Relaxed point defects in Ca7V3N9 (P21/m)

Each is one defect in a periodic cell, named by the atoms that it adds and removes. Nearby atoms may have rearranged, and its site needn't be the most stable one. Unless it was free, the lattice is the bulk crystal's, which may come from another functional.

One interstitial He atom (Ca28HeN36V12), relaxed in r2SCAN with the lattice free:
77
Lattice="5.8644 -0.1324 9.1534 -5.973 9.9011 -0.2305 -18.2047 19.5623 8.6403" pbc="T T T"
He -0.926 1.656 0.754
Ca -2.436 4.178 1.134
Ca -5.524 9.068 1.239
V -3.321 7.55 2.441
N -9.211 12.495 2.625
N -0.729 3.987 2.887
N -3.672 9.196 2.865
N -6.701 11.037 3.059
N -4.054 6.204 3.506
V -7.648 12.574 3.473
Ca -7.533 9.078 4.206
Ca -1.604 5.723 4.329
Ca -10.526 13.88 4.313
Ca -4.632 10.498 4.503
N -8.095 13.404 5.149
V -4.479 7.021 5.196
N -5.423 8.555 5.672
N -8.475 10.409 5.819
N -11.395 15.602 5.765
N -2.91 7.084 6.023
V -8.826 12.057 6.224
N -10.768 12.215 6.316
N 1.253 2.386 6.541
Ca -12.803 17.143 6.841
Ca -18.543 23.72 6.891
Ca -0.772 7.297 7.096
Ca -15.621 18.884 7.15
Ca -6.51 13.869 7.163
Ca -3.58 9.046 7.393
Ca -6.613 10.535 7.431
Ca -9.694 15.405 7.506
V -16.185 22.072 7.935
N -8.285 12.307 8.086
V -4.153 12.239 8.161
N -19.536 25.494 8.336
N -7.511 15.65 8.59
N -13.575 18.632 8.575
N -16.741 20.531 8.739
N -1.552 8.795 8.833
N -4.703 10.69 8.988
N -10.807 13.668 8.982
N 1.221 3.832 9.212
N -22.059 26.879 9.208
V -14.162 17.091 9.375
N -10.028 17.034 9.472
V -2.13 7.248 9.631
Ca -8.597 13.903 10.038
Ca -11.717 18.779 10.153
Ca -14.712 20.272 10.17
Ca -11.806 15.442 10.373
Ca -2.761 10.345 10.508
Ca -17.464 22.016 10.529
Ca 0.237 5.608 10.626
Ca -5.489 12.178 10.711
N -19.583 26.952 10.988
N -7.556 17.106 11.246
V -9.5 17.241 11.347
N -15.364 22.24 11.522
N -6.886 13.723 11.779
N -9.869 18.871 11.812
N -12.869 20.756 11.891
N -10.227 15.901 12.407
V -13.804 22.306 12.354
Ca -13.701 18.813 13.074
Ca -7.765 15.441 13.225
Ca -16.702 23.608 13.215
Ca -10.799 20.23 13.404
N -14.253 23.138 14.016
V -10.65 16.747 14.093
N -11.596 18.284 14.583
N -14.632 20.135 14.7
N -17.566 25.327 14.663
N -9.08 16.805 14.916
V -15.015 21.794 15.074
Ca -12.78 20.246 16.286
Ca -15.847 25.101 16.389
N -14.477 22.133 16.868

C in place of one N atom (CCa28N35V12, charge +1), loosely relaxed in r2SCAN:
76
Lattice="-5.8037 0 -8.9518 6.2667 0 -8.9474 6.0352 -9.9391 0.0022" pbc="T T T"
Ca 3.937 -5.745 -16.45
Ca 0.837 -0.853 -16.368
V 3.101 -2.629 -15.401
N 5.707 -9.025 -14.942
N 3.18 -7.594 -14.926
N 2.765 -4.26 -14.881
N 5.723 -6.189 -14.698
N 2.36 -1.287 -14.383
V 4.771 -7.683 -14.137
Ca 4.916 -4.235 -13.627
Ca -1.066 -0.84 -13.501
Ca 7.928 -9.143 -13.323
Ca 1.854 -5.699 -13.339
V 1.997 -2.27 -12.716
N 4.387 -8.632 -12.458
N 1.032 -3.776 -12.184
N 4.056 -5.675 -12.005
N 3.595 -2.35 -11.922
N -2.413 -2.218 -11.855
N 1.071 -0.945 -11.885
V 3.639 -7.289 -11.475
N 7.703 -7.5 -11.392
N 1.678 -7.422 -11.401
Ca -0.284 -2.471 -10.751
Ca 5.733 -2.538 -10.84
Ca 5.901 -9.133 -10.507
Ca 2.82 -4.262 -10.464
Ca 5.852 -5.907 -10.354
Ca -0.154 -5.779 -10.445
Ca 2.775 -0.754 -10.214
Ca -3.299 -0.693 -10.213
N 4.143 -7.475 -9.557
V 8.287 -7.499 -9.552
N 10.212 -7.519 -9.594
V 2.215 -7.445 -9.572
N 4.888 -4.069 -9.159
N -1.186 -4.017 -9.128
N 4.885 -1.063 -9.097
N -1.16 -0.937 -9.104
N 1.604 -8.988 -8.803
N 7.664 -9.026 -8.767
N 7.678 -5.96 -8.796
N 1.637 -5.917 -8.772
V -1.787 -2.476 -8.352
V 4.246 -2.577 -8.305
N -3.714 -2.417 -8.348
N 2.332 -2.515 -8.233
Ca 3.726 -9.231 -7.643
Ca 3.763 -5.752 -7.573
Ca 9.695 -9.381 -7.504
Ca 6.663 -4.182 -7.469
Ca 0.577 -4.144 -7.48
Ca 0.573 -0.854 -7.378
Ca 0.742 -7.49 -7.169
Ca 6.843 -7.47 -7.104
N 4.745 -2.696 -6.491
N -1.236 -2.432 -6.522
V 2.749 -2.565 -6.278
N 5.439 -8.983 -6.005
N 2.911 -7.53 -5.999
N 5.474 -6.151 -5.733
N 2.493 -0.987 -5.45
V 4.512 -7.649 -5.193
C 1.701 -3.622 -5.089
Ca 4.691 -4.183 -4.552
Ca -1.396 -0.836 -4.579
Ca 7.673 -8.975 -4.353
Ca 1.594 -5.999 -4.394
V 1.923 -2.034 -3.856
N 1.011 -3.774 -3.848
N 4.102 -8.658 -3.542
N 3.745 -5.698 -3.068
N 0.757 -0.905 -3.023
V 3.388 -7.324 -2.518
Ca 5.632 -9.128 -1.552
Ca 2.617 -4.24 -1.526

C in place of one N atom (CCa28N35V12, atomic moments summing to 0.9 μB), loosely relaxed in r2SCAN:
76
Lattice="-5.8037 0 -8.9518 6.2667 0 -8.9474 6.0352 -9.9391 0.0022" pbc="T T T"
Ca 3.884 -5.578 -16.454
Ca 0.892 -0.823 -16.387
V 3.123 -2.535 -15.381
N 3.18 -7.358 -14.902
N 5.679 -5.928 -14.919
N 5.725 -8.765 -14.667
N 2.656 -4.047 -14.614
N 2.449 -1.156 -14.454
V 4.753 -7.261 -14.093
Ca 4.934 -4.142 -13.524
Ca -1.148 -0.742 -13.505
Ca 7.862 -9.15 -13.309
Ca 1.864 -5.8 -13.325
V 1.99 -2.441 -12.787
N 4.322 -6.218 -12.437
N 1.011 -3.896 -12.107
N 3.988 -9.176 -12.026
N 1.052 -1.052 -11.994
N 3.542 -2.528 -11.949
V 3.594 -7.576 -11.448
N 1.64 -7.426 -11.392
N 7.696 -7.445 -11.378
Ca -0.319 -2.481 -10.799
Ca 5.716 -2.474 -10.821
Ca 5.901 -9.129 -10.454
Ca -0.176 -5.796 -10.506
Ca 5.896 -5.812 -10.495
Ca -3.228 -0.727 -10.459
Ca 2.739 -4.246 -10.378
Ca 2.831 -0.652 -10.401
V 2.209 -7.429 -9.556
N 4.138 -7.417 -9.559
N 10.202 -7.42 -9.586
V 8.272 -7.441 -9.544
N 4.862 -4.007 -9.177
N -1.158 -3.985 -9.121
N 4.913 -0.972 -9.118
N -1.163 -0.906 -9.112
N 1.627 -8.973 -8.769
N 7.678 -8.972 -8.768
N 1.606 -5.876 -8.81
N 7.653 -5.912 -8.767
V 4.304 -2.495 -8.381
V -1.762 -2.445 -8.354
N -3.701 -2.495 -8.322
N 2.407 -2.523 -8.322
Ca 3.736 -9.15 -7.568
Ca 3.657 -5.578 -7.584
Ca 9.743 -9.197 -7.45
Ca 6.633 -4.173 -7.419
Ca 0.575 -4.133 -7.42
Ca 0.598 -0.775 -7.421
Ca 0.751 -7.427 -7.136
Ca 6.824 -7.447 -7.105
N 4.818 -2.535 -6.562
N -1.2 -2.422 -6.519
V 2.88 -2.325 -6.432
N 2.909 -7.37 -5.996
N 5.426 -5.936 -6.008
N 2.527 -0.709 -5.883
N 5.447 -8.783 -5.775
C 2.127 -3.682 -5.448
V 4.495 -7.273 -5.191
Ca 4.627 -4.148 -4.563
Ca -1.392 -0.786 -4.583
Ca 7.62 -9.181 -4.368
Ca 1.603 -5.834 -4.346
V 1.753 -2.711 -3.765
N 4.091 -6.242 -3.534
N 0.777 -1.173 -3.233
N 3.779 -9.178 -3.095
N 3.352 -2.621 -2.952
N 0.801 -4.038 -2.922
V 3.379 -7.582 -2.518
Ca 5.658 -9.122 -1.505
Ca 2.526 -4.254 -1.294

C in place of one N atom (CCa28N35V12, charge +2, atomic moments summing to 0.9 μB), loosely relaxed in r2SCAN:
76
Lattice="-5.8037 0 -8.9518 6.2667 0 -8.9474 6.0352 -9.9391 0.0022" pbc="T T T"
Ca 3.933 -5.752 -16.455
Ca 0.855 -0.841 -16.391
V 3.099 -2.635 -15.406
N 5.703 -9.028 -14.945
N 3.183 -7.593 -14.926
N 2.766 -4.267 -14.901
N 5.724 -6.183 -14.708
N 2.313 -1.31 -14.387
V 4.771 -7.679 -14.133
Ca 4.907 -4.237 -13.624
Ca -1.051 -0.812 -13.476
Ca 7.911 -9.14 -13.35
Ca 1.864 -5.7 -13.35
V 1.988 -2.258 -12.718
N 4.381 -8.635 -12.46
N 1.037 -3.768 -12.189
N 4.055 -5.688 -12.021
N 3.595 -2.339 -11.931
N -2.4 -2.208 -11.857
N 1.079 -0.929 -11.877
V 3.635 -7.295 -11.472
N 7.7 -7.511 -11.391
N 1.674 -7.425 -11.395
Ca 5.735 -2.538 -10.855
Ca -0.268 -2.463 -10.741
Ca 5.904 -9.126 -10.496
Ca 2.82 -4.274 -10.49
Ca 5.85 -5.911 -10.364
Ca -0.157 -5.788 -10.449
Ca 2.862 -0.588 -10.351
Ca -3.275 -0.671 -10.213
N 4.143 -7.473 -9.558
V 8.275 -7.497 -9.551
N 10.201 -7.538 -9.591
V 2.218 -7.444 -9.567
N 4.882 -4.045 -9.171
N -1.172 -4.016 -9.125
N 4.865 -1.085 -9.094
N -1.152 -0.938 -9.102
N 1.61 -8.988 -8.798
N 7.669 -9.029 -8.763
N 1.636 -5.915 -8.773
N 7.674 -5.949 -8.811
V -1.779 -2.476 -8.35
N -3.708 -2.42 -8.352
V 4.23 -2.584 -8.312
N 2.345 -2.581 -8.155
Ca 3.735 -9.221 -7.643
Ca 3.758 -5.75 -7.566
Ca 9.692 -9.378 -7.507
Ca 0.548 -4.192 -7.455
Ca 6.687 -4.191 -7.494
Ca 0.561 -0.828 -7.394
Ca 0.743 -7.496 -7.172
Ca 6.839 -7.465 -7.107
N 4.687 -2.733 -6.519
N -1.232 -2.438 -6.521
V 2.722 -2.58 -6.241
N 5.441 -8.979 -5.995
N 2.917 -7.534 -5.993
N 5.469 -6.149 -5.737
N 2.484 -1.001 -5.433
V 4.512 -7.645 -5.178
C 1.683 -3.616 -5.036
Ca -1.39 -0.839 -4.588
Ca 4.719 -4.213 -4.528
Ca 7.666 -8.966 -4.357
Ca 1.59 -6.012 -4.394
N 1.018 -3.769 -3.804
V 1.923 -2.012 -3.824
N 4.075 -8.692 -3.531
N 3.742 -5.725 -3.088
N 0.761 -0.889 -3.001
V 3.381 -7.342 -2.514
Ca 5.659 -9.105 -1.549
Ca 2.635 -4.238 -1.527

C in place of one N atom (CCa28N35V12, charge -1), loosely relaxed in r2SCAN:
76
Lattice="-5.8037 0 -8.9518 6.2667 0 -8.9474 6.0352 -9.9391 0.0022" pbc="T T T"
Ca 3.89 -5.583 -16.462
Ca 0.877 -0.839 -16.377
V 3.125 -2.539 -15.379
N 3.18 -7.356 -14.906
N 5.68 -5.929 -14.92
N 5.733 -8.762 -14.658
N 2.667 -4.056 -14.616
N 2.468 -1.155 -14.452
V 4.755 -7.262 -14.1
Ca 4.941 -4.146 -13.52
Ca -1.154 -0.771 -13.532
Ca 7.867 -9.158 -13.308
Ca 1.871 -5.797 -13.314
V 2.006 -2.443 -12.787
N 4.331 -6.231 -12.437
N 1.018 -3.893 -12.106
N 3.985 -9.197 -12.031
N 3.561 -2.529 -11.953
N 1.062 -1.057 -11.997
V 3.598 -7.591 -11.456
N 1.644 -7.435 -11.396
N 7.698 -7.449 -11.383
Ca -0.311 -2.485 -10.8
Ca 5.729 -2.481 -10.79
Ca 5.905 -9.138 -10.466
Ca -0.165 -5.793 -10.519
Ca 5.873 -5.809 -10.476
Ca -3.236 -0.739 -10.471
Ca 2.835 -0.67 -10.381
Ca 2.72 -4.185 -10.316
N 4.144 -7.457 -9.568
V 2.214 -7.434 -9.558
N 10.206 -7.405 -9.593
V 8.275 -7.439 -9.549
N -1.162 -3.993 -9.126
N 4.849 -4.031 -9.15
N -1.17 -0.913 -9.123
N 4.914 -0.941 -9.108
N 1.632 -8.972 -8.764
N 7.674 -8.965 -8.774
N 1.607 -5.884 -8.811
N 7.652 -5.913 -8.769
V -1.768 -2.452 -8.36
N 2.355 -2.511 -8.37
V 4.291 -2.478 -8.36
N -3.704 -2.498 -8.322
Ca 3.751 -9.154 -7.583
Ca 9.753 -9.191 -7.46
Ca 3.636 -5.544 -7.549
Ca 0.632 -0.811 -7.45
Ca 6.61 -4.16 -7.409
Ca 0.589 -4.108 -7.416
Ca 6.826 -7.45 -7.104
Ca 0.755 -7.428 -7.133
N 4.873 -2.519 -6.522
N -1.198 -2.433 -6.526
V 2.912 -2.322 -6.469
N 2.913 -7.379 -5.998
N 5.429 -5.943 -6.002
N 2.549 -0.692 -5.919
N 5.452 -8.782 -5.771
C 2.158 -3.713 -5.459
V 4.497 -7.278 -5.191
Ca 4.624 -4.127 -4.573
Ca -1.384 -0.795 -4.586
Ca 7.627 -9.202 -4.388
Ca 1.609 -5.841 -4.35
V 1.755 -2.74 -3.781
N 4.094 -6.24 -3.528
N 0.774 -1.187 -3.253
N 3.784 -9.184 -3.093
N 0.795 -4.06 -2.925
N 3.347 -2.631 -2.949
V 3.383 -7.584 -2.524
Ca 5.657 -9.132 -1.496
Ca 2.525 -4.262 -1.299

C in place of one N atom (CCa28N35V12, charge +3), loosely relaxed in r2SCAN:
76
Lattice="-5.8037 0 -8.9518 6.2667 0 -8.9474 6.0352 -9.9391 0.0022" pbc="T T T"
Ca 3.927 -5.745 -16.452
Ca 0.861 -0.816 -16.397
V 3.106 -2.629 -15.394
N 5.703 -9.025 -14.945
N 3.182 -7.589 -14.926
N 2.762 -4.251 -14.891
N 5.719 -6.177 -14.716
N 2.3 -1.323 -14.397
V 4.769 -7.674 -14.135
Ca 4.914 -4.24 -13.612
Ca -1.051 -0.809 -13.48
Ca 7.915 -9.148 -13.358
Ca 1.862 -5.705 -13.35
V 1.994 -2.268 -12.717
N 4.376 -8.64 -12.461
N 1.043 -3.774 -12.189
N 4.068 -5.698 -12.026
N 3.603 -2.345 -11.935
N 1.089 -0.935 -11.884
N -2.4 -2.204 -11.848
V 3.642 -7.299 -11.477
N 7.707 -7.516 -11.382
N 1.685 -7.424 -11.391
Ca -0.259 -2.466 -10.757
Ca 5.735 -2.536 -10.848
Ca 5.917 -9.125 -10.509
Ca -0.153 -5.784 -10.46
Ca 2.823 -4.288 -10.499
Ca 5.853 -5.909 -10.363
Ca 2.871 -0.575 -10.365
Ca -3.252 -0.624 -10.238
N 4.138 -7.477 -9.566
N 10.193 -7.542 -9.606
V 2.218 -7.441 -9.566
V 8.274 -7.494 -9.544
N 4.881 -4.036 -9.162
N -1.171 -4.005 -9.141
N 4.863 -1.097 -9.077
N -1.137 -0.944 -9.117
N 1.609 -8.981 -8.798
N 7.669 -9.022 -8.766
N 1.635 -5.916 -8.775
N 7.673 -5.946 -8.807
V -1.763 -2.468 -8.374
V 4.213 -2.59 -8.305
N -3.678 -2.404 -8.318
N 2.342 -2.575 -8.13
Ca 3.735 -9.222 -7.639
Ca 3.751 -5.746 -7.555
Ca 9.691 -9.371 -7.507
Ca 0.528 -4.221 -7.456
Ca 6.674 -4.214 -7.468
Ca 0.556 -0.8 -7.406
Ca 0.741 -7.493 -7.171
Ca 6.836 -7.465 -7.108
N 4.634 -2.764 -6.513
N -1.238 -2.437 -6.55
V 2.676 -2.577 -6.235
N 5.44 -8.976 -5.993
N 2.916 -7.535 -5.992
N 5.47 -6.144 -5.742
N 2.47 -1.004 -5.432
V 4.512 -7.64 -5.179
C 1.695 -3.629 -5.011
Ca -1.374 -0.829 -4.578
Ca 4.709 -4.218 -4.525
Ca 7.66 -8.961 -4.359
Ca 1.579 -6.03 -4.393
N 1.03 -3.779 -3.784
V 1.923 -2.013 -3.811
N 4.085 -8.693 -3.53
N 3.744 -5.735 -3.095
N 0.765 -0.889 -2.992
V 3.382 -7.348 -2.52
Ca 5.66 -9.105 -1.547
Ca 2.635 -4.252 -1.542

One N vacancy (Ca28N35V12, net moment 1 μB), relaxed in r2SCAN:
75
Lattice="-5.8037 0 -8.9518 12.0704 0 0.0044 -6.0352 -9.9391 -0.0022" pbc="T T T"
N -10.457 -8.99 -8.796
N -4.415 -8.991 -8.747
N -4.38 -5.947 -8.744
N 1.628 -5.911 -8.741
V -1.751 -2.459 -8.309
V 4.304 -2.506 -8.35
N -3.677 -2.434 -8.303
N 2.364 -2.441 -8.3
Ca -8.324 -9.187 -7.685
Ca -2.357 -9.324 -7.513
Ca -2.326 -5.717 -7.434
Ca 3.661 -5.644 -7.425
Ca -5.407 -4.157 -7.439
Ca 0.635 -4.109 -7.386
Ca 0.597 -0.797 -7.384
Ca 6.649 -0.827 -7.399
Ca 0.772 -7.459 -7.109
Ca -5.223 -7.442 -7.066
N 4.865 -2.51 -6.508
N -1.205 -2.434 -6.474
V -3.149 -2.609 -6.416
V 2.937 -2.467 -6.428
N -6.635 -8.964 -6.006
N -0.563 -8.982 -5.976
N -3.068 -7.558 -5.951
N 2.918 -7.538 -5.981
N -3.512 -4.223 -5.88
N -6.625 -6.12 -5.721
N -0.537 -6.138 -5.689
N 2.417 -0.979 -5.554
N 2.297 -3.876 -5.545
N -3.904 -1.273 -5.411
V -1.497 -7.655 -5.152
V -7.566 -7.646 -5.189
Ca -1.451 -4.233 -4.586
Ca -1.378 -0.819 -4.561
Ca 4.727 -0.795 -4.553
Ca 4.628 -4.165 -4.521
Ca 1.656 -9.075 -4.352
Ca -4.387 -9.077 -4.342
Ca -4.467 -5.692 -4.346
Ca 1.568 -5.722 -4.308
V 1.94 -2.214 -4.003
V 7.779 -2.238 -3.743
N -1.902 -8.622 -3.501
N 4.094 -8.622 -3.535
N 6.825 -3.749 -3.208
N 0.743 -1.025 -3.109
N -2.297 -5.684 -3.016
N 3.729 -5.671 -3.003
N 3.373 -2.339 -3.019
N -2.713 -2.326 -2.949
N 6.85 -0.914 -2.919
V -2.674 -7.295 -2.498
V 3.373 -7.295 -2.494
N 1.435 -7.474 -2.41
N -4.622 -7.443 -2.427
Ca -0.542 -2.509 -1.872
Ca 5.492 -2.465 -1.805
Ca -6.422 -9.115 -1.571
Ca -0.374 -9.101 -1.545
Ca -3.471 -4.222 -1.462
Ca 5.632 -5.779 -1.432
Ca 2.61 -4.269 -1.371
Ca -0.447 -5.867 -1.348
Ca 2.461 -0.785 -1.322
Ca 8.574 -0.702 -1.266
N -2.143 -7.502 -0.612
V 2.009 -7.472 -0.576
N 3.931 -7.506 -0.627
V -4.062 -7.445 -0.597
N 10.715 -0.991 -0.188
N 4.622 -0.938 -0.167
N -1.396 -4.047 -0.142
N 4.654 -3.99 -0.117

One V vacancy (Ca28N36V11, net moment 1 μB), relaxed in r2SCAN:
75
Lattice="-5.8037 0 -8.9518 12.0704 0 0.0044 -6.0352 -9.9391 -0.0022" pbc="T T T"
N -10.421 -8.972 -8.785
N 1.686 -5.979 -8.766
N -4.499 -9.347 -8.739
N -4.482 -5.602 -8.69
V -1.767 -2.52 -8.333
V 4.253 -2.475 -8.349
N 2.373 -2.585 -8.177
N -3.658 -2.403 -8.199
Ca -2.386 -9.089 -7.901
Ca -2.383 -5.897 -7.864
Ca -8.363 -9.34 -7.473
Ca -5.185 -7.49 -7.43
Ca 3.747 -5.684 -7.373
Ca 0.582 -4.273 -7.414
Ca -5.42 -4.118 -7.365
Ca 0.613 -0.871 -7.382
Ca 6.582 -0.737 -7.449
Ca 0.835 -7.463 -7.083
N -1.291 -2.542 -6.499
N 4.746 -2.44 -6.518
V 2.857 -2.683 -6.354
V -3.191 -2.328 -6.359
N -0.634 -8.957 -6.091
N -3.128 -7.521 -6.075
N 3.01 -7.538 -5.973
N -6.579 -8.977 -5.913
N -0.577 -6.111 -5.835
N 2.531 -4.286 -5.822
N -3.535 -0.754 -5.781
N -6.56 -6.131 -5.64
N -3.975 -3.624 -5.388
N 2.06 -1.364 -5.393
V -1.551 -7.617 -5.289
V -7.515 -7.65 -5.117
Ca -1.384 -4.193 -4.6
Ca 4.659 -0.807 -4.612
Ca -4.407 -9.106 -4.496
Ca -4.426 -5.751 -4.453
Ca -1.383 -0.751 -4.5
Ca 1.651 -9.086 -4.378
Ca 4.606 -4.294 -4.435
Ca 1.581 -5.755 -4.316
V 7.762 -2.624 -3.732
V 1.726 -2.256 -3.722
N -1.965 -8.679 -3.635
N 4.048 -8.6 -3.427
N -2.213 -5.784 -3.175
N 0.765 -3.757 -3.239
N 6.785 -1.132 -3.216
N -2.719 -2.479 -2.971
N 3.645 -5.743 -2.921
N 6.862 -3.989 -2.917
N 3.323 -2.327 -2.948
N 0.808 -0.912 -2.92
N 1.426 -7.521 -2.598
V -2.569 -7.356 -2.593
N -4.478 -7.498 -2.421
V 3.204 -7.33 -2.28
Ca -0.584 -2.503 -1.849
Ca 5.466 -2.466 -1.834
Ca -6.404 -9.09 -1.599
Ca -0.175 -9.073 -1.461
Ca 5.659 -5.772 -1.526
Ca -0.173 -5.851 -1.396
Ca -3.374 -4.397 -1.437
Ca 2.502 -4.231 -1.411
Ca 2.621 -0.576 -1.38
Ca 8.521 -0.647 -1.423
N -2.099 -7.533 -0.728
N 4.119 -7.502 -0.692
V -3.996 -7.482 -0.593
N -1.407 -3.963 -0.154
N 4.64 -4.018 -0.155
N 4.609 -1.035 -0.166
N 10.631 -0.977 -0.215

Ti in place of one V atom (Ca28N36TiV11, charge -1), loosely relaxed in r2SCAN:
76
Lattice="-5.8037 0 -8.9518 6.2667 0 -8.9474 6.0352 -9.9391 0.0022" pbc="T T T"
Ca 3.892 -5.604 -16.413
Ca 0.838 -0.82 -16.373
V 3.135 -2.481 -15.389
N 3.15 -7.453 -14.885
N 5.676 -8.884 -14.801
N 5.676 -6.022 -14.799
N 2.574 -3.928 -14.527
N 2.575 -1.035 -14.532
V 4.711 -7.454 -14.043
Ca 4.902 -4.162 -13.516
Ca -1.133 -0.806 -13.521
Ca 7.877 -9.118 -13.325
Ca 1.835 -5.782 -13.321
V 2.03 -2.483 -12.794
N 4.161 -8.906 -12.31
N 4.163 -6.001 -12.309
N 1.059 -1.066 -12.057
N 1.061 -3.907 -12.048
N 3.585 -2.48 -11.953
V 3.599 -7.454 -11.459
N 1.647 -7.454 -11.375
N 7.714 -7.457 -11.417
Ca -0.262 -2.486 -10.786
Ca 5.774 -2.48 -10.784
Ca 5.902 -9.113 -10.469
Ca -0.145 -5.799 -10.48
Ca 5.9 -5.793 -10.466
Ca 2.819 -4.298 -10.406
Ca -3.213 -0.668 -10.41
Ca 2.8 -0.666 -10.374
N 4.16 -7.455 -9.57
N 10.254 -7.46 -9.626
V 2.226 -7.453 -9.532
Ti 8.265 -7.452 -9.504
N -1.161 -4.021 -9.138
N 4.86 -4.022 -9.147
N -1.173 -0.945 -9.149
N 4.875 -0.946 -9.135
N 1.633 -8.999 -8.77
N 1.634 -5.907 -8.769
N 7.635 -9.075 -8.714
N 7.635 -5.83 -8.713
V -1.759 -2.481 -8.374
V 4.276 -2.485 -8.372
N -3.691 -2.476 -8.329
N 2.344 -2.494 -8.328
Ca 3.687 -9.264 -7.512
Ca 9.701 -9.295 -7.469
Ca 3.687 -5.643 -7.506
Ca 0.604 -4.148 -7.423
Ca 6.632 -4.131 -7.414
Ca 0.601 -0.837 -7.418
Ca 0.703 -7.453 -7.137
Ca 6.765 -7.454 -7.122
N -1.181 -2.489 -6.531
N 4.854 -2.479 -6.528
V 2.902 -2.489 -6.44
N 2.922 -7.455 -5.968
N 5.442 -8.878 -5.862
N 5.443 -6.033 -5.857
N 2.344 -3.935 -5.584
N 2.34 -1.045 -5.574
V 4.476 -7.457 -5.121
Ca 4.669 -4.156 -4.586
Ca -1.364 -0.814 -4.589
Ca 7.638 -9.125 -4.373
Ca 1.611 -5.789 -4.375
V 1.799 -2.484 -3.846
N 3.967 -8.897 -3.413
N 3.964 -6.006 -3.407
N 0.825 -3.902 -3.108
N 0.832 -1.059 -3.098
N 3.354 -2.487 -3.004
V 3.405 -7.454 -2.557
Ca 5.661 -9.11 -1.532
Ca 2.564 -4.297 -1.421

Ti in place of one V atom (Ca28N36TiV11, charge +1), loosely relaxed in r2SCAN:
76
Lattice="-5.8037 0 -8.9518 6.2667 0 -8.9474 6.0352 -9.9391 0.0022" pbc="T T T"
Ca 3.911 -5.624 -16.34
Ca 0.837 -0.825 -16.336
V 3.132 -2.599 -15.367
N 5.696 -9.016 -14.942
N 3.179 -7.607 -14.948
N 2.732 -4.195 -14.784
N 5.71 -6.161 -14.658
N 2.427 -1.239 -14.365
V 4.767 -7.68 -14.136
Ca 4.905 -4.204 -13.501
Ca -1.152 -0.84 -13.466
Ca 7.869 -9.12 -13.353
Ca 1.836 -5.718 -13.309
V 1.978 -2.264 -12.718
N 4.406 -8.624 -12.467
N 1.025 -3.782 -12.153
N 3.993 -5.668 -11.967
N 3.55 -2.326 -11.901
N 1.017 -0.936 -11.911
V 3.619 -7.293 -11.463
N 1.667 -7.458 -11.412
N 7.863 -7.5 -11.389
Ca -0.337 -2.481 -10.782
Ca 5.7 -2.486 -10.79
Ca 5.852 -9.144 -10.465
Ca -0.11 -5.719 -10.494
Ca 5.844 -5.748 -10.377
Ca 2.803 -4.218 -10.424
Ca -3.316 -0.752 -10.214
Ca 2.732 -0.71 -10.219
N 10.222 -7.467 -9.811
V 2.217 -7.452 -9.572
N 4.154 -7.502 -9.582
Ti 8.29 -7.488 -9.473
N -1.17 -4.029 -9.116
N 4.868 -4.013 -9.093
N -1.174 -0.959 -9.119
N 4.874 -0.944 -9.116
N 1.61 -8.982 -8.787
N 1.613 -5.92 -8.802
N 7.629 -9.049 -8.698
N 7.651 -5.887 -8.742
V -1.76 -2.495 -8.335
V 4.289 -2.479 -8.333
N -3.687 -2.427 -8.296
N 2.355 -2.392 -8.296
Ca 3.731 -9.222 -7.651
Ca 3.688 -5.692 -7.484
Ca 0.64 -4.144 -7.477
Ca 9.622 -9.533 -7.385
Ca 6.668 -4.142 -7.442
Ca 0.558 -0.852 -7.359
Ca 0.776 -7.459 -7.129
Ca 6.826 -7.448 -7.078
N -1.189 -2.479 -6.494
N 4.845 -2.42 -6.488
V 2.905 -2.597 -6.428
N 5.453 -8.982 -6.001
N 2.929 -7.576 -5.984
N 2.515 -4.207 -5.889
N 5.473 -6.133 -5.757
N 2.217 -1.21 -5.431
V 4.529 -7.637 -5.206
Ca 4.7 -4.181 -4.616
Ca -1.404 -0.833 -4.58
Ca 1.602 -5.688 -4.419
Ca 7.65 -9.079 -4.346
V 1.751 -2.265 -3.777
N 4.17 -8.656 -3.555
N 3.808 -5.733 -3.175
N 0.81 -3.781 -3.22
N 3.321 -2.343 -2.952
N 0.795 -0.946 -2.967
V 3.438 -7.325 -2.614
Ca 5.671 -9.143 -1.54
Ca 2.581 -4.282 -1.491
